Relaxed structures from a DFT study of these cases:
- an N vacancy with added H near the interface of Si3N4 on Si(001)
- an N vacancy near the interface of Si3N4 on Si(001)

They can include metastable forms and reference structures, such as a clean host or a free molecule. Learned potentials proposed many of the starting structures, and made any amorphous part.

A periodic cell (H19N71Si163, charge +1, net moment 1 μB), relaxed in r2SCAN:
253
Lattice="11.5491 0 0 0 11.5491 0 0.5542 0.4135 28.1478" pbc="T T T"
N 6.859 3.517 0.026
N 11.402 5.009 0.067
Si 6.573 8.939 0.053
N 6.567 10.629 0.12
H 0.109 5.973 0.247
N 4.041 3.925 0.465
N 4.166 0.211 0.571
Si 9.718 0.445 0.802
Si 9.934 4.536 0.974
Si 9.72 8.451 0.984
Si 2.48 3.457 1.143
Si 5.644 3.793 1.218
Si 2.557 11.515 1.24
Si 2.813 7.728 1.325
Si 5.655 11.409 1.414
Si 5.209 7.83 1.547
Si 9.969 2.361 2.219
Si 2.123 5.667 2.34
Si 9.768 6.374 2.37
Si 5.885 5.806 2.51
Si 9.625 10.2 2.485
Si 5.993 1.916 2.581
Si 2.162 9.639 2.579
Si 2.266 1.806 2.704
Si 5.717 9.676 2.931
Si 8.035 2.173 3.727
Si 0.182 6.063 3.699
Si 0.201 2.158 3.789
Si 7.871 6.056 3.772
Si 0.095 9.894 3.767
Si 3.962 5.782 3.886
Si 7.821 9.858 3.958
Si 4.143 1.943 4.055
Si 3.839 9.745 4.22
Si 0.176 4.122 5.111
Si 7.923 4.091 5.12
Si 0.159 7.937 5.14
Si 0.159 0.237 5.192
Si 7.888 0.284 5.225
Si 7.848 7.896 5.243
Si 4.04 3.941 5.303
Si 3.944 7.712 5.319
Si 3.998 0.136 5.49
Si 9.82 4.082 6.521
Si 9.804 0.204 6.597
Si 2.055 4.053 6.564
Si 6.012 4.054 6.564
Si 2.013 7.867 6.611
Si 5.924 7.858 6.601
Si 9.802 7.88 6.556
Si 2.005 0.224 6.684
Si 6.004 0.21 6.68
Si 9.802 2.174 7.916
Si 9.799 5.975 7.944
Si 9.799 9.798 7.946
Si 2.028 2.175 7.983
Si 5.966 2.169 7.979
Si 2.042 5.956 7.96
Si 5.957 5.956 7.965
Si 2.057 9.792 7.969
Si 5.962 9.784 7.968
Si 3.995 2.182 9.292
Si 7.898 2.178 9.315
Si 11.676 2.181 9.347
Si 3.995 5.99 9.289
Si 7.872 5.984 9.324
Si 11.7 5.966 9.341
Si 4.008 9.81 9.299
Si 7.876 9.786 9.329
Si 11.707 9.782 9.347
Si 4.002 0.218 10.595
Si 7.877 0.22 10.611
Si 11.705 0.21 10.627
Si 3.982 4.098 10.676
Si 7.864 4.09 10.715
Si 11.702 4.092 10.74
Si 3.999 7.89 10.694
Si 7.858 7.881 10.73
Si 11.715 7.861 10.742
Si 5.93 0.263 11.927
Si 2.09 0.243 11.962
Si 5.894 4.112 12.04
Si 9.79 11.713 11.97
Si 2.096 4.116 12.093
Si 9.782 4.104 12.087
Si 9.78 7.849 12.096
Si 2.104 7.889 12.119
Si 5.905 7.904 12.088
Si 9.799 2.097 13.276
Si 5.851 2.158 13.33
Si 5.933 9.933 13.308
Si 2.133 2.143 13.358
Si 9.785 9.811 13.37
Si 2.055 9.908 13.35
Si 5.896 5.976 13.504
Si 2.133 5.982 13.577
Si 9.773 5.975 13.554
Si 7.836 2.046 14.522
Si 11.724 2.061 14.612
Si 3.999 10.123 14.63
Si 7.841 9.78 14.677
Si 11.697 9.844 14.747
Si 3.99 2.235 14.825
Si 7.798 5.892 14.897
Si 11.727 6.005 14.924
Si 4.061 6.037 15.034
Si 7.787 11.755 15.927
Si 11.689 3.894 16.043
Si 4.116 8.28 15.973
Si 11.587 0.24 16.081
Si 7.872 3.781 16.052
Si 7.751 7.901 16.136
Si 3.883 0.37 16.248
Si 11.829 8.006 16.235
Si 4.089 3.991 16.464
Si 9.798 3.159 17.245
H 9.59 9.785 17.184
Si 9.617 0.688 17.311
Si 9.73 8.289 17.292
Si 2.348 8.65 17.403
Si 5.958 11.739 17.387
Si 1.941 3.672 17.497
Si 5.899 8.575 17.466
Si 1.802 0.263 17.627
Si 6.193 3.262 17.63
N 6.045 10.175 18.187
N 2.076 10.179 18.291
N 6.264 1.591 18.442
N 2.765 7.401 18.563
N 5.666 7.42 18.75
H 6.406 6.726 18.819
N 9.814 3.983 18.851
H 11.59 7.126 18.912
H 6.792 10.138 18.893
N 6.678 4.352 18.953
N 1.375 4.5 18.992
N 4.062 5.118 19.438
Si 4.203 6.856 19.411
Si 9.81 11.083 19.425
N 11.079 9.865 19.468
Si 1.355 7.304 19.564
Si 9.799 8.641 19.602
Si 8.241 4.051 19.672
Si 11.32 4.231 19.681
Si 1.208 10.088 19.806
Si 0.542 1.003 20.061
N 8.66 9.953 20.077
Si 6.416 1.678 20.201
Si 5.404 4.302 20.196
Si 2.541 4.949 20.271
N 10.444 0.704 20.464
N 0.479 2.712 20.542
N 7.836 2.6 20.604
H 1.47 2.946 20.56
N 1.6 8.689 20.579
H 9.858 1.497 20.713
N 5.123 2.706 20.71
N 1.752 6.32 20.856
H 4.004 10.27 20.872
N 1.528 11.422 20.929
N 9.319 7.696 20.991
H 6.132 8.666 21.01
N 8.445 5.011 21.092
N 11.01 4.959 21.229
N 4.163 7.165 21.193
N 5.998 0.532 21.479
H 6.538 5.81 21.609
Si 2.586 7.721 21.556
Si 8.339 9.146 21.605
N 5.815 5.103 21.671
Si 9.638 6.107 21.697
N 3.11 4.338 21.799
N 6.614 9.164 21.758
N 3.997 10.369 21.89
Si 11.254 3.424 22.033
Si 8.308 3.555 21.992
Si 4.906 1.764 22.151
Si 4.317 5.703 22.221
N 3.185 1.541 22.347
Si 5.713 10.54 22.294
Si 2.663 11.422 22.29
N 9.8 2.727 22.355
H 11.609 8.73 22.493
H 11.056 11.464 22.804
Si 2.558 3.074 22.853
N 11.327 7.932 23.051
N 2.431 8.065 23.142
N 0.857 2.99 23.161
N 8.979 9.489 23.222
N 9.336 6.359 23.424
N 8.022 3.762 23.698
N 8.24 0.902 23.841
N 5.457 2.003 23.807
Si 9.841 8.046 23.84
N 10.913 11.468 23.814
Si 9.125 2.364 23.896
N 4.241 5.919 23.917
Si 1.122 7.405 23.949
N 2.135 10.807 23.864
N 6.067 10.793 23.998
N 1.38 5.758 24.074
H 4.466 7.897 24.245
Si 9.245 11.035 24.175
Si 6.605 0.849 24.441
N 3.101 3.505 24.383
Si 2.692 9.212 24.366
H 0.624 5.248 24.526
Si 8.415 5.28 24.485
Si 2.845 5.186 24.748
N 4.328 8.787 24.712
Si 12.017 2.717 24.813
Si 0.812 11.505 24.796
N 7.071 6.266 24.877
N 10.312 2.485 25.04
Si 5.522 5.611 25.021
Si 4.492 2.766 25.075
Si 5.584 9.741 25.295
N 1.415 8.397 25.352
N 1.313 1.462 25.52
N 10.111 8.369 25.56
N 5.258 4.112 25.79
N 8.819 10.809 25.848
N 11.974 4.062 25.867
N 9.129 4.831 26.011
N 6.593 0.988 26.179
Si 10.337 3.684 26.241
N 11.896 10.688 26.167
N 3.94 1.703 26.309
N 7 8.815 26.276
Si 11.674 9.009 26.287
Si 6.794 7.052 26.44
Si 8.83 9.2 26.359
N 2.83 5.324 26.48
N 4.768 10.556 26.521
N 5.219 6.492 26.561
Si 2.32 1.696 26.938
Si 5.053 0.61 27.002
H 4.077 10.006 27.015
Si 8.019 11.919 27.028
Si 1.428 4.556 27.145
Si 4.457 5.043 27.071
H 10.329 3.217 27.623
Si 8.598 5.051 27.681
N 7.824 6.561 27.675
Si 12.009 11.057 27.845
N 9.059 1.315 27.878
N 2.069 3.166 27.924
H 2.993 8.331 28.04
N 11.614 9.224 28.049
N 2.049 11.869 27.994
H 7.744 2.96 28.121
H 8.405 7.29 28.077
N 8.852 8.987 28.068

A periodic cell (H19N71Si163, charge +1, net moment 1 μB), relaxed in r2SCAN:
253
Lattice="11.5491 0 0 0 11.5491 0 0.5542 0.4135 28.1478" pbc="T T T"
N 6.861 3.518 0.024
N 11.403 5.007 0.067
Si 6.574 8.939 0.051
N 6.57 10.629 0.126
H 0.107 5.972 0.242
N 4.041 3.924 0.465
N 4.167 0.213 0.573
Si 9.722 0.445 0.805
Si 9.932 4.536 0.969
Si 9.721 8.453 0.983
Si 2.479 3.453 1.139
Si 5.644 3.791 1.214
Si 2.557 11.515 1.237
Si 2.813 7.724 1.326
Si 5.655 11.408 1.415
Si 5.21 7.827 1.545
Si 9.969 2.361 2.221
Si 2.122 5.661 2.339
Si 9.768 6.371 2.369
Si 5.884 5.803 2.508
Si 9.626 10.197 2.489
Si 5.993 1.915 2.58
Si 2.162 9.636 2.578
Si 2.266 1.804 2.704
Si 5.715 9.672 2.932
Si 8.034 2.167 3.728
Si 0.181 6.055 3.698
Si 0.201 2.152 3.791
Si 7.871 6.05 3.77
Si 0.096 9.887 3.769
Si 3.961 5.774 3.885
Si 7.819 9.852 3.959
Si 4.143 1.937 4.055
Si 3.837 9.739 4.221
Si 0.175 4.115 5.114
Si 7.922 4.085 5.122
Si 0.159 7.928 5.14
Si 0.159 0.23 5.194
Si 7.886 0.277 5.227
Si 7.847 7.887 5.242
Si 4.04 3.934 5.305
Si 3.943 7.702 5.318
Si 3.997 0.129 5.492
Si 9.819 4.074 6.523
Si 9.802 0.194 6.6
Si 2.054 4.044 6.566
Si 6.012 4.045 6.566
Si 5.922 7.847 6.599
Si 2.011 7.857 6.611
Si 9.801 7.87 6.555
Si 2.004 0.215 6.687
Si 6.003 0.2 6.684
Si 9.8 2.164 7.919
Si 9.799 5.965 7.946
Si 9.798 9.785 7.946
Si 2.027 2.166 7.987
Si 5.964 2.16 7.982
Si 2.042 5.946 7.963
Si 5.956 5.946 7.969
Si 2.056 9.781 7.969
Si 5.96 9.769 7.969
Si 3.994 2.172 9.295
Si 7.896 2.168 9.319
Si 3.993 5.979 9.292
Si 7.872 5.975 9.328
Si 11.698 5.955 9.344
Si 4.006 9.795 9.298
Si 7.874 9.765 9.329
Si 11.705 9.767 9.347
Si 11.673 2.17 9.35
Si 3.999 0.202 10.592
Si 7.874 0.2 10.603
Si 11.701 0.194 10.626
Si 3.982 4.088 10.68
Si 7.865 4.082 10.72
Si 11.7 4.08 10.744
Si 11.715 7.848 10.746
Si 3.999 7.877 10.699
Si 7.862 7.864 10.743
Si 5.929 0.241 11.921
Si 2.087 0.227 11.957
Si 5.894 4.105 12.045
Si 9.781 11.691 11.964
Si 2.094 4.104 12.096
Si 9.781 4.093 12.096
Si 9.787 7.833 12.112
Si 2.102 7.878 12.123
Si 5.902 7.888 12.096
Si 5.859 2.137 13.312
Si 9.785 2.072 13.265
Si 5.936 9.917 13.312
Si 2.128 2.124 13.351
Si 9.785 9.8 13.381
Si 2.052 9.896 13.353
Si 5.893 5.962 13.521
Si 2.133 5.97 13.582
Si 9.783 5.958 13.576
Si 7.83 2.027 14.526
Si 11.707 2.03 14.589
Si 3.998 10.104 14.627
Si 7.838 9.767 14.69
Si 4.002 2.208 14.8
Si 11.698 9.846 14.76
Si 7.799 5.882 14.91
Si 4.047 6.017 15.05
Si 11.744 5.987 14.95
Si 7.798 11.74 15.941
Si 7.869 3.766 16.048
Si 11.709 3.84 16.037
Si 4.096 8.27 15.983
Si 11.596 0.242 16.101
Si 3.894 0.352 16.231
Si 7.746 7.891 16.155
Si 11.819 8.01 16.248
Si 4.082 3.94 16.451
Si 9.793 3.16 17.244
H 9.593 9.8 17.173
Si 9.625 0.693 17.33
Si 9.721 8.307 17.312
Si 1.966 3.324 17.446
Si 2.33 8.686 17.416
Si 5.961 11.723 17.397
Si 5.879 8.556 17.474
Si 1.823 0.338 17.649
Si 6.183 3.244 17.625
N 6.041 10.157 18.196
H 1.405 5.414 18.296
N 2.093 10.224 18.309
N 6.262 1.578 18.444
N 2.71 7.402 18.566
N 5.614 7.384 18.735
N 9.774 4.015 18.826
H 6.358 6.697 18.824
N 6.64 4.349 18.942
N 1.331 4.557 18.861
H 6.784 10.124 18.906
H 11.566 7.183 18.956
N 4 5.087 19.443
Si 4.154 6.828 19.414
N 11.107 9.883 19.486
Si 9.87 11.128 19.46
Si 1.328 7.382 19.613
Si 9.807 8.685 19.618
Si 8.212 4.07 19.661
Si 11.275 4.205 19.697
Si 1.228 10.145 19.833
Si 0.644 1.183 20.099
N 8.697 10.015 20.113
Si 6.42 1.68 20.207
Si 5.369 4.288 20.188
Si 2.492 4.892 20.318
N 10.541 0.771 20.445
N 0.526 2.866 20.5
N 7.833 2.615 20.595
N 1.625 8.738 20.619
H 9.935 1.556 20.672
N 5.113 2.693 20.708
N 1.74 6.322 20.837
H 4.014 10.266 20.883
N 1.565 11.489 20.921
N 9.313 7.725 20.991
H 6.132 8.654 21.035
N 8.415 5.034 21.078
N 10.979 5.013 21.212
N 4.155 7.156 21.191
N 6.012 0.538 21.49
H 6.537 5.785 21.587
Si 2.593 7.72 21.574
Si 8.348 9.171 21.615
N 5.797 5.097 21.652
Si 9.622 6.123 21.68
N 3.109 4.347 21.825
N 6.623 9.175 21.76
N 4.008 10.37 21.9
Si 11.293 3.436 21.974
Si 8.322 3.572 21.979
Si 4.917 1.768 22.162
Si 4.314 5.698 22.225
N 9.817 2.765 22.347
Si 5.722 10.548 22.3
Si 2.681 11.436 22.296
N 3.208 1.539 22.378
H 11.621 8.771 22.536
Si 2.544 3.064 22.843
H 11.056 11.499 22.803
N 11.334 7.952 23.061
N 0.85 2.982 23.153
N 2.44 8.053 23.158
N 8.981 9.503 23.233
N 9.329 6.377 23.415
N 8.022 3.776 23.687
N 8.249 0.915 23.839
N 5.472 2.017 23.814
Si 9.841 8.054 23.841
N 10.918 11.476 23.814
Si 9.136 2.382 23.876
N 4.243 5.919 23.92
N 2.136 10.804 23.862
Si 1.121 7.406 23.96
N 6.075 10.804 24.005
N 1.377 5.759 24.074
Si 9.25 11.049 24.179
H 4.472 7.9 24.254
Si 6.617 0.862 24.445
N 3.096 3.502 24.378
Si 2.696 9.213 24.372
H 0.618 5.242 24.511
Si 8.416 5.291 24.475
Si 2.843 5.181 24.744
N 4.334 8.793 24.717
Si 12.012 2.718 24.802
Si 0.815 11.508 24.794
N 7.07 6.271 24.878
N 10.309 2.487 25.038
Si 5.522 5.612 25.023
Si 4.488 2.77 25.071
Si 5.589 9.749 25.297
N 1.421 8.398 25.361
N 1.311 1.465 25.518
N 10.112 8.372 25.564
N 5.254 4.114 25.792
N 11.973 4.061 25.864
N 8.824 10.816 25.853
N 9.131 4.84 26.005
N 6.598 0.993 26.186
Si 10.336 3.689 26.232
N 11.896 10.691 26.166
N 3.941 1.705 26.308
N 7.002 8.819 26.28
Si 11.675 9.012 26.288
Si 6.794 7.054 26.44
Si 8.833 9.206 26.36
N 2.828 5.324 26.479
N 4.774 10.561 26.526
N 5.219 6.494 26.566
Si 2.32 1.698 26.932
Si 5.056 0.616 27.001
H 4.079 10.012 27.016
Si 8.021 11.923 27.032
Si 1.427 4.554 27.14
Si 4.455 5.045 27.07
H 10.318 3.225 27.616
Si 8.598 5.054 27.674
N 7.822 6.563 27.678
Si 12.01 11.058 27.843
N 9.058 1.317 27.89
N 2.068 3.165 27.923
H 2.992 8.325 28.041
N 2.049 11.87 27.993
H 7.747 2.961 28.117
H 8.41 7.291 28.072
N 8.854 8.989 28.07
N 11.615 9.227 28.05

A periodic cell (H19N71Si163, charge +1, net moment 1 μB), relaxed in r2SCAN:
253
Lattice="11.5491 0 0 0 11.5491 0 0.5542 0.4135 28.1478" pbc="T T T"
N 6.853 3.51 0.023
N 11.4 5.004 0.061
Si 6.57 8.931 0.058
N 6.564 10.621 0.124
H 0.106 5.968 0.24
N 4.035 3.919 0.459
N 4.161 0.201 0.567
Si 9.716 0.441 0.801
Si 9.931 4.532 0.969
Si 9.719 8.443 0.987
Si 2.475 3.453 1.14
Si 5.638 3.788 1.213
Si 2.551 11.508 1.237
Si 2.811 7.725 1.327
Si 5.65 11.404 1.413
Si 5.206 7.825 1.551
Si 9.969 2.359 2.217
Si 2.122 5.664 2.34
Si 9.768 6.368 2.37
Si 5.883 5.8 2.508
Si 9.625 10.196 2.484
Si 5.989 1.913 2.579
Si 2.161 9.636 2.58
Si 2.264 1.803 2.701
Si 5.715 9.673 2.933
Si 8.033 2.171 3.724
Si 0.182 6.06 3.7
Si 0.2 2.156 3.788
Si 7.87 6.053 3.77
Si 0.095 9.892 3.768
Si 3.962 5.778 3.886
Si 7.821 9.856 3.958
Si 4.141 1.942 4.053
Si 3.837 9.743 4.222
Si 0.178 4.12 5.112
Si 7.924 4.089 5.12
Si 0.16 7.935 5.14
Si 0.16 0.237 5.191
Si 7.888 0.284 5.224
Si 7.849 7.894 5.241
Si 4.041 3.94 5.304
Si 3.945 7.71 5.319
Si 3.998 0.136 5.49
Si 9.822 4.082 6.521
Si 9.805 0.204 6.596
Si 2.057 4.053 6.566
Si 6.014 4.054 6.565
Si 2.014 7.866 6.612
Si 5.926 7.858 6.6
Si 9.803 7.879 6.556
Si 2.006 0.224 6.684
Si 6.005 0.211 6.679
Si 9.805 2.174 7.917
Si 9.802 5.975 7.945
Si 9.802 9.799 7.944
Si 2.03 2.175 7.984
Si 5.969 2.17 7.981
Si 2.046 5.957 7.963
Si 5.961 5.958 7.967
Si 2.06 9.793 7.968
Si 5.964 9.785 7.967
Si 3.998 2.184 9.293
Si 7.902 2.181 9.316
Si 11.679 2.182 9.349
Si 3.998 5.993 9.292
Si 7.877 5.988 9.328
Si 11.703 5.968 9.343
Si 4.011 9.813 9.297
Si 7.878 9.788 9.326
Si 11.71 9.784 9.346
Si 4.005 0.219 10.596
Si 7.882 0.221 10.61
Si 11.709 0.211 10.628
Si 3.987 4.101 10.678
Si 7.87 4.094 10.718
Si 11.706 4.094 10.742
Si 4.004 7.895 10.695
Si 7.865 7.888 10.732
Si 11.72 7.864 10.743
Si 5.935 0.266 11.926
Si 2.095 0.248 11.963
Si 5.9 4.115 12.042
Si 9.794 11.715 11.971
Si 2.101 4.121 12.096
Si 9.789 4.109 12.092
Si 2.109 7.897 12.121
Si 5.911 7.909 12.089
Si 9.788 7.859 12.099
Si 9.804 2.097 13.277
Si 5.86 2.159 13.329
Si 5.944 9.939 13.31
Si 2.138 2.147 13.359
Si 9.798 9.821 13.381
Si 2.061 9.915 13.355
Si 5.9 5.982 13.503
Si 2.137 5.99 13.578
Si 9.778 5.986 13.554
Si 7.843 2.046 14.525
Si 11.728 2.07 14.612
Si 4.008 10.125 14.63
Si 7.851 9.783 14.683
Si 3.999 2.244 14.822
Si 11.711 9.867 14.766
Si 7.802 5.893 14.896
Si 11.732 6.024 14.923
Si 4.066 6.039 15.034
Si 7.81 11.756 15.934
Si 7.874 3.783 16.049
Si 11.681 3.91 16.025
Si 4.125 8.284 15.974
Si 11.609 0.268 16.11
Si 7.75 7.9 16.138
Si 3.914 0.377 16.242
Si 11.834 8.025 16.244
Si 4.093 3.996 16.463
H 9.58 9.793 17.189
Si 9.631 0.719 17.326
Si 9.8 3.197 17.256
Si 9.725 8.297 17.291
Si 2.364 8.654 17.412
Si 5.98 11.734 17.389
Si 1.932 3.719 17.473
Si 5.9 8.565 17.477
Si 1.853 0.309 17.642
Si 6.197 3.265 17.629
N 6.051 10.169 18.195
N 2.116 10.213 18.318
N 6.275 1.589 18.438
N 2.767 7.395 18.557
N 5.655 7.399 18.749
N 9.81 4.033 18.838
H 6.398 6.708 18.82
N 1.365 4.553 18.933
H 11.58 7.108 18.899
H 6.795 10.134 18.904
N 6.677 4.352 18.951
N 4.048 5.087 19.438
Si 4.192 6.825 19.413
N 11.081 9.854 19.443
Si 9.836 11.096 19.429
Si 1.35 7.246 19.545
Si 9.786 8.638 19.599
Si 8.251 4.065 19.665
Si 11.344 4.208 19.699
Si 1.19 10.032 19.758
Si 0.589 1.182 20.008
N 8.684 9.974 20.096
Si 6.441 1.677 20.195
Si 5.404 4.294 20.191
Si 2.511 4.869 20.265
N 10.525 0.687 20.468
N 0.45 2.798 20.52
N 7.857 2.599 20.588
N 1.585 8.656 20.562
H 9.934 1.473 20.734
N 5.142 2.694 20.706
N 1.759 6.28 20.845
H 4.003 10.218 20.886
N 9.321 7.699 20.994
H 6.141 8.641 21.026
N 8.429 5.014 21.095
N 1.408 11.364 21.063
N 10.994 4.985 21.238
N 4.156 7.153 21.19
N 6.025 0.528 21.479
Si 2.571 7.682 21.546
H 6.544 5.789 21.615
Si 8.355 9.144 21.612
H 0.587 11.1 21.625
N 5.809 5.094 21.667
Si 9.643 6.095 21.692
N 3.123 4.319 21.797
N 6.631 9.155 21.759
N 4.026 10.358 21.898
Si 11.271 3.401 21.976
Si 8.324 3.549 21.984
Si 4.935 1.765 22.146
Si 4.308 5.681 22.211
N 3.212 1.519 22.33
Si 5.748 10.538 22.29
N 9.804 2.719 22.367
Si 2.751 11.415 22.375
H 11.598 8.712 22.489
Si 2.539 3.057 22.816
H 10.929 11.836 22.869
N 0.847 2.948 23.147
N 11.32 7.924 23.059
N 2.417 8.069 23.127
N 8.981 9.486 23.235
N 9.325 6.359 23.424
N 8.013 3.762 23.693
N 5.462 1.995 23.808
Si 9.833 8.033 23.847
N 10.91 11.489 23.827
N 8.245 0.9 23.85
Si 9.12 2.376 23.899
N 4.232 5.908 23.909
Si 1.119 7.391 23.943
N 2.154 10.801 23.893
N 6.075 10.787 23.999
N 1.382 5.746 24.053
H 4.477 7.888 24.228
Si 9.239 11.03 24.19
Si 6.61 0.845 24.446
N 3.092 3.48 24.358
Si 2.696 9.183 24.376
H 0.615 5.232 24.48
Si 8.407 5.278 24.48
Si 2.84 5.161 24.731
N 4.335 8.773 24.706
Si 12.01 2.717 24.802
Si 0.812 11.513 24.808
N 7.062 6.261 24.877
N 10.307 2.484 25.046
Si 5.512 5.605 25.013
Si 4.482 2.758 25.064
Si 5.588 9.731 25.294
N 1.417 8.378 25.352
N 1.305 1.463 25.526
N 10.109 8.357 25.566
N 5.247 4.104 25.78
N 11.971 4.063 25.856
N 8.818 10.796 25.859
N 9.124 4.83 26.009
N 6.591 0.98 26.183
Si 10.336 3.687 26.237
N 11.89 10.671 26.157
N 3.935 1.696 26.304
N 6.996 8.806 26.278
Si 11.673 8.993 26.287
Si 6.785 7.042 26.439
Si 8.827 9.186 26.366
N 2.825 5.308 26.465
N 4.762 10.549 26.512
N 5.208 6.484 26.558
Si 2.317 1.694 26.939
Si 5.048 0.603 26.998
H 4.084 9.994 27.018
Si 8.016 11.912 27.034
Si 1.424 4.551 27.136
Si 4.45 5.034 27.062
H 10.333 3.223 27.621
Si 8.592 5.046 27.678
N 7.813 6.553 27.677
Si 12.003 11.05 27.838
N 9.054 1.312 27.882
N 2.062 3.162 27.922
H 2.992 8.329 28.042
N 11.611 9.217 28.046
N 2.043 11.862 27.99
H 7.739 2.954 28.119
H 8.392 7.281 28.082
N 8.848 8.976 28.074
